Relaxed structures from a DFT study of a kink in the A step (close-packed, with a square microfacet) on the (111) surface of Cu (Fm-3m); unreconstructed, from the vicinal (659) surface with kinks 8.8 Å apart and terraces 8.3 Å wide

They can include metastable forms, forms that only their symmetry keeps from distorting, and reference structures, such as a clean host or a free molecule. Many lattices were held, and may come from another functional.

A slab (81 Cu atoms), relaxed in PBEsol:
81
Lattice="9.1005 0 0 0.7 8.3419 0 0 0 24" pbc="T T F"
Cu 9.079 1.604 6.168
Cu 6.661 2.184 6.296
Cu 4.219 2.758 6.432
Cu 1.759 3.307 6.544
Cu 8.408 3.905 6.657
Cu 5.952 4.485 6.804
Cu 3.494 5.057 6.943
Cu 1.047 5.635 7.083
Cu 7.697 6.215 7.227
Cu 5.246 6.794 7.376
Cu 2.793 7.383 7.495
Cu 9.445 7.969 7.616
Cu 6.296 0.209 7.761
Cu 3.86 0.792 7.905
Cu 1.443 1.367 8.079
Cu 8.055 1.963 8.298
Cu 5.593 2.554 8.441
Cu 3.144 3.147 8.581
Cu 0.697 3.747 8.734
Cu 7.346 4.34 8.88
Cu 4.894 4.93 9.025
Cu 2.445 5.523 9.161
Cu 9.095 6.112 9.301
Cu 6.646 6.7 9.447
Cu 4.191 7.293 9.587
Cu 1.742 7.875 9.739
Cu 7.695 0.108 9.905
Cu 5.251 0.696 10.051
Cu 2.807 1.288 10.199
Cu 0.362 1.873 10.356
Cu 7.006 2.46 10.51
Cu 4.555 3.052 10.662
Cu 2.106 3.644 10.805
Cu 8.751 4.231 10.96
Cu 6.299 4.82 11.105
Cu 3.846 5.413 11.25
Cu 1.395 5.998 11.396
Cu 8.045 6.579 11.549
Cu 5.595 7.169 11.693
Cu 3.149 7.758 11.84
Cu 0 0 12
Cu 6.652 0.583 12.16
Cu 4.205 1.173 12.307
Cu 1.756 1.763 12.451
Cu 8.405 2.344 12.604
Cu 5.954 2.929 12.75
Cu 3.501 3.522 12.895
Cu 1.049 4.111 13.04
Cu 7.695 4.697 13.195
Cu 5.246 5.29 13.338
Cu 2.794 5.882 13.49
Cu 9.439 6.468 13.644
Cu 6.993 7.054 13.801
Cu 4.55 7.646 13.949
Cu 2.106 8.234 14.095
Cu 8.058 0.467 14.261
Cu 5.609 1.049 14.413
Cu 3.154 1.642 14.553
Cu 0.705 2.23 14.699
Cu 7.356 2.819 14.839
Cu 4.906 3.412 14.975
Cu 2.454 4.002 15.12
Cu 9.103 4.595 15.266
Cu 6.656 5.195 15.419
Cu 4.207 5.788 15.559
Cu 1.746 6.379 15.702
Cu 8.358 6.975 15.921
Cu 5.94 7.55 16.095
Cu 3.504 8.133 16.239
Cu 0.355 0.373 16.384
Cu 7.008 0.959 16.505
Cu 4.555 1.548 16.624
Cu 2.104 2.127 16.773
Cu 8.753 2.707 16.917
Cu 6.307 3.285 17.057
Cu 3.849 3.857 17.196
Cu 1.393 4.436 17.343
Cu 8.041 5.035 17.456
Cu 5.581 5.584 17.568
Cu 3.139 6.158 17.704
Cu 0.722 6.738 17.832

A slab (61 Cu atoms), relaxed in PBEsol:
61
Lattice="9.1005 0 0 0.7 8.3419 0 0 0 21" pbc="T T F"
Cu 2.778 7.484 6.17
Cu 9.463 8.071 6.295
Cu 6.323 0.302 6.439
Cu 3.861 0.842 6.551
Cu 1.413 1.445 6.656
Cu 8.059 2.028 6.803
Cu 5.598 2.595 6.95
Cu 3.154 3.168 7.097
Cu 0.704 3.75 7.24
Cu 7.348 4.331 7.376
Cu 4.898 4.915 7.5
Cu 2.452 5.5 7.622
Cu 9.099 6.087 7.752
Cu 6.66 6.67 7.9
Cu 4.242 7.237 8.075
Cu 1.753 7.838 8.295
Cu 7.693 0.093 8.438
Cu 5.241 0.685 8.585
Cu 2.798 1.281 8.739
Cu 0.351 1.876 8.88
Cu 7.001 2.467 9.027
Cu 4.551 3.055 9.175
Cu 2.102 3.644 9.314
Cu 8.751 4.237 9.45
Cu 6.298 4.824 9.587
Cu 3.845 5.4 9.741
Cu 1.395 5.979 9.892
Cu 8.048 6.572 10.033
Cu 5.601 7.161 10.184
Cu 3.158 7.747 10.343
Cu 0 0 10.5
Cu 6.643 0.595 10.657
Cu 4.199 1.181 10.816
Cu 1.753 1.77 10.967
Cu 8.406 2.363 11.108
Cu 5.956 2.942 11.259
Cu 3.503 3.518 11.413
Cu 1.05 4.105 11.55
Cu 7.698 4.698 11.686
Cu 5.249 5.287 11.825
Cu 2.8 5.875 11.973
Cu 9.449 6.466 12.12
Cu 7.003 7.061 12.261
Cu 4.559 7.657 12.415
Cu 2.107 8.249 12.562
Cu 8.048 0.504 12.705
Cu 5.559 1.105 12.925
Cu 3.14 1.672 13.1
Cu 0.702 2.255 13.248
Cu 7.349 2.842 13.378
Cu 4.902 3.427 13.5
Cu 2.452 4.011 13.624
Cu 9.097 4.592 13.76
Cu 6.647 5.174 13.903
Cu 4.202 5.747 14.05
Cu 1.742 6.314 14.197
Cu 8.388 6.897 14.344
Cu 5.94 7.5 14.449
Cu 3.478 8.04 14.561
Cu 0.338 0.271 14.705
Cu 7.022 0.858 14.83
